Relaxed surfaces of As2Se2S (C2/m)

Miller indices refer to the conventional cell with roughly a = 14.4 Å, b = 3.7 Å, c = 9.8 Å, beta = 96.0°. A slab's termination, or an adsorbate's site, needn't be the most stable one. Unless it was free, the lattice is the bulk crystal's, which may come from another functional.

A (100) slab (8 As, 4 S and 8 Se atoms), relaxed in r2SCAN+rVV10:
20
Lattice="3.6724 0 0 0 9.4551 0 0 0 26.8977" pbc="T T F"
Se 0 6.038 6.887
As 1.836 4.851 8.052
S 1.836 9.383 8.577
As 0 7.788 9.391
Se 0 2.692 9.81
Se 1.836 5.979 10.209
As 1.836 0.911 10.646
S 0 8.766 11.463
As 0 3.853 11.958
Se 1.836 2.649 13.125
Se 1.836 6.806 13.773
As 0 5.602 14.939
S 0 0.689 15.435
As 1.836 8.544 16.251
Se 1.836 3.476 16.688
Se 0 6.763 17.087
As 0 1.667 17.507
S 1.836 0.072 18.321
As 1.836 4.604 18.845
Se 0 3.417 20.01

A (401) slab (16 As, 8 S and 16 Se atoms), relaxed in r2SCAN+rVV10:
40
Lattice="3.6724 0 0 -1.8362 20.7652 0 0 0 27.1076" pbc="T T F"
Se 0 3.505 6.912
S 1.836 7.231 7.397
Se 0 10.275 7.677
As 1.836 2.777 8.405
As 0 6.003 8.701
As 1.836 8.846 9.009
As 0 11.99 9.364
Se 1.836 4.555 10.068
Se 1.836 15.423 10.051
S 0 7.6 10.332
S 0 19.107 10.542
Se 0 1.349 10.788
Se 1.836 11.263 10.86
As 0 14.67 11.544
As 1.836 17.884 11.839
As 0 20.73 12.167
As 0 3.163 12.425
Se 1.836 6.519 13.181
Se 0 16.44 13.21
S 1.836 19.492 13.472
S 0 10.202 13.635
Se 1.836 2.41 13.926
Se 1.836 13.254 13.897
As 0 5.766 14.682
As 1.836 8.964 14.941
As 0 11.81 15.269
As 1.836 15.024 15.564
Se 0 18.431 16.248
Se 0 7.58 16.32
S 1.836 10.587 16.565
S 0 1.329 16.776
Se 1.836 4.374 17.039
Se 0 14.272 17.056
As 1.836 17.704 17.744
As 1.836 0.083 18.099
As 0 2.926 18.407
As 1.836 6.152 18.702
Se 1.836 19.42 19.43
S 1.836 1.698 19.711
Se 0 5.424 20.195

A (201) slab (12 As, 6 S and 12 Se atoms), relaxed in r2SCAN+rVV10:
30
Lattice="3.6724 0 0 -1.8362 12.2378 0 0 0 28.3009" pbc="T T F"
Se 0 0.237 6.974
S 0 9.445 7.5
Se 1.836 5.789 7.964
As 0 2.311 8.195
As 0 11.438 8.629
As 1.836 8.622 9.08
As 0 5.442 9.598
Se 1.836 1.963 9.824
S 1.836 10.599 10.233
Se 0 7.566 10.776
Se 1.836 4.634 12.229
S 0 1.605 12.794
Se 0 10.234 13.259
As 1.836 6.774 13.405
As 0 3.615 13.921
As 1.836 0.776 14.38
As 1.836 9.856 14.896
Se 0 6.396 15.042
S 1.836 2.787 15.507
Se 1.836 11.996 16.072
Se 0 9.063 17.525
S 1.836 6.03 18.068
Se 0 2.429 18.477
As 0 11.188 18.703
As 1.836 8.007 19.221
As 0 5.192 19.672
As 1.836 2.081 20.106
Se 1.836 10.841 20.337
S 0 7.184 20.8
Se 1.836 4.155 21.327

A (40-1) slab (16 As, 8 S and 16 Se atoms), relaxed in r2SCAN+rVV10:
40
Lattice="3.6724 0 0 1.8362 19.449 0 0 0 31.7141" pbc="T T F"
Se 3.672 8.163 6.793
As 1.836 6.641 7.442
S 1.836 10.551 9.589
Se 1.836 6.78 9.83
As 3.672 8.759 9.793
Se 3.672 16.876 10.209
As 1.836 15.35 10.869
Se 3.672 12.685 11.732
As 1.836 10.724 11.869
S 3.672 8.931 12.07
S 1.836 19.4 13.036
As 3.672 17.609 13.195
Se 1.836 15.625 13.286
Se 1.836 6.193 13.442
As 3.672 4.679 14.138
As 3.672 13.003 14.152
Se 1.836 11.464 14.813
Se 1.836 2.059 15.163
As 3.672 0.105 15.315
S 3.672 17.755 15.474
S 3.672 8.804 16.24
As 1.836 7.005 16.399
Se 3.672 5.051 16.551
Se 1.836 15.095 16.901
As 1.836 2.431 17.576
As 3.672 13.556 17.562
Se 3.672 0.917 18.272
Se 1.836 10.934 18.428
As 3.672 8.95 18.519
S 1.836 7.159 18.678
S 3.672 17.628 19.644
As 1.836 15.835 19.845
Se 3.672 13.874 19.982
As 1.836 11.209 20.846
Se 3.672 9.683 21.505
Se 3.672 0.33 21.884
As 3.672 17.8 21.921
S 1.836 16.008 22.125
As 3.672 0.469 24.272
Se 3.672 18.396 24.921

A (101) slab (12 As, 6 S and 12 Se atoms), relaxed in r2SCAN+rVV10:
30
Lattice="3.6724 0 0 0 17.4467 0 0 0 26.4457" pbc="T T F"
Se 0 16.328 6.969
As 0 1.229 7.491
S 1.836 13.601 8.371
As 1.836 15.834 8.856
Se 1.836 1.407 9.141
Se 0 10.218 9.961
As 0 13.272 10.132
S 0 15.503 10.638
Se 1.836 4.677 10.652
As 1.836 7.013 11.243
As 1.836 10.398 11.621
S 0 1.904 12.106
Se 1.836 12.787 12.065
As 0 4.151 12.544
Se 0 7.15 12.901
Se 1.836 16.079 13.545
As 1.836 1.631 13.902
S 1.836 3.878 14.34
Se 0 10.441 14.381
As 0 12.831 14.825
As 0 16.216 15.203
Se 0 1.105 15.793
S 1.836 7.726 15.808
As 1.836 9.957 16.314
Se 1.836 13.011 16.485
Se 0 4.376 17.304
As 0 7.395 17.589
S 0 9.628 18.075
As 1.836 4.553 18.955
Se 1.836 6.901 19.476

A (102) slab (20 As, 10 S and 20 Se atoms), relaxed in r2SCAN+rVV10:
50
Lattice="3.6724 0 0 0 29.9404 0 0 0 28.5854" pbc="T T F"
As 0 0.195 6.939
Se 0 27.731 7.056
Se 1.836 0.805 8.482
As 1.836 27.738 9.005
Se 1.836 4.388 9.149
S 1.836 25.459 9.096
As 1.836 6.795 9.155
Se 0 7.333 10.726
S 0 27.861 10.815
As 0 25.579 10.886
As 0 4.328 11.112
S 0 2.046 11.224
Se 0 10.906 11.376
As 0 13.313 11.385
Se 0 22.573 11.477
S 1.836 4.49 12.92
Se 1.836 25.586 12.879
As 1.836 2.208 13.038
Se 1.836 13.846 12.957
As 1.836 23.161 13.04
As 1.836 10.844 13.339
S 1.836 8.56 13.436
Se 1.836 29.142 13.467
Se 1.836 17.381 13.584
As 1.836 19.791 13.553
Se 0 2.172 15.001
As 0 29.702 15.033
S 0 10.992 15.149
Se 0 20.351 15.118
As 0 8.709 15.247
As 0 17.345 15.547
As 0 26.332 15.545
Se 0 5.707 15.628
S 0 15.063 15.666
Se 0 23.907 15.706
Se 1.836 26.92 17.108
As 1.836 6.24 17.2
Se 1.836 8.647 17.209
S 1.836 17.507 17.362
As 1.836 15.225 17.474
As 1.836 23.915 17.7
S 1.836 21.632 17.77
Se 1.836 12.22 17.859
As 0 12.758 19.43
Se 0 15.165 19.437
S 0 24.034 19.49
As 0 21.755 19.581
Se 0 18.748 20.104
Se 1.836 21.763 21.529
As 1.836 19.357 21.646

A (20-1) slab (12 As, 6 S and 12 Se atoms), relaxed in r2SCAN+rVV10:
30
Lattice="3.6724 0 0 1.8362 11.1039 0 0 0 34.0344" pbc="T T F"
Se 3.673 8.913 6.854
As 1.836 7.271 7.056
Se 1.836 6.739 9.386
As 3.673 8.649 9.909
S 1.837 10.424 10.229
S 3.673 8.157 12.137
As 1.836 9.929 12.464
Se 1.836 5.202 12.722
Se 1.836 0.736 12.913
As 3.672 3.538 12.871
As 1.836 0.305 15.315
Se 3.672 3.066 15.265
Se 1.836 9.742 15.482
As 1.836 4.989 15.733
S 3.672 6.752 16.052
S 1.837 4.51 17.982
As 3.672 6.273 18.302
Se 3.672 1.52 18.552
As 3.672 10.957 18.72
Se 1.836 8.196 18.77
Se 3.672 10.526 21.122
As 1.836 7.724 21.163
Se 3.672 6.06 21.312
As 3.672 1.333 21.571
S 1.836 3.105 21.897
S 3.672 0.838 23.805
As 1.836 2.613 24.126
Se 3.672 4.523 24.648
As 3.672 3.991 26.979
Se 1.836 2.348 27.18

A (001) slab (8 As, 4 S and 8 Se atoms), relaxed in r2SCAN+rVV10:
20
Lattice="3.6724 0 0 -1.8362 6.8652 0 0 0 31.2507" pbc="T T F"
As 1.836 5.854 7.036
Se 1.836 3.573 7.798
Se 0 6.862 8.357
As 0 4.155 9.678
S 0 2.016 10.511
S 1.836 4.868 11.336
As 1.836 2.725 12.161
Se 1.836 0.062 13.556
Se 0 3.353 14.034
As 0 1.067 14.897
As 1.836 4.835 16.353
Se 1.836 2.548 17.217
Se 0 5.839 17.695
As 0 3.176 19.09
S 0 1.033 19.914
S 1.836 3.885 20.74
As 1.836 1.747 21.572
Se 0 5.904 22.894
Se 0 2.328 23.452
As 0 0.047 24.215
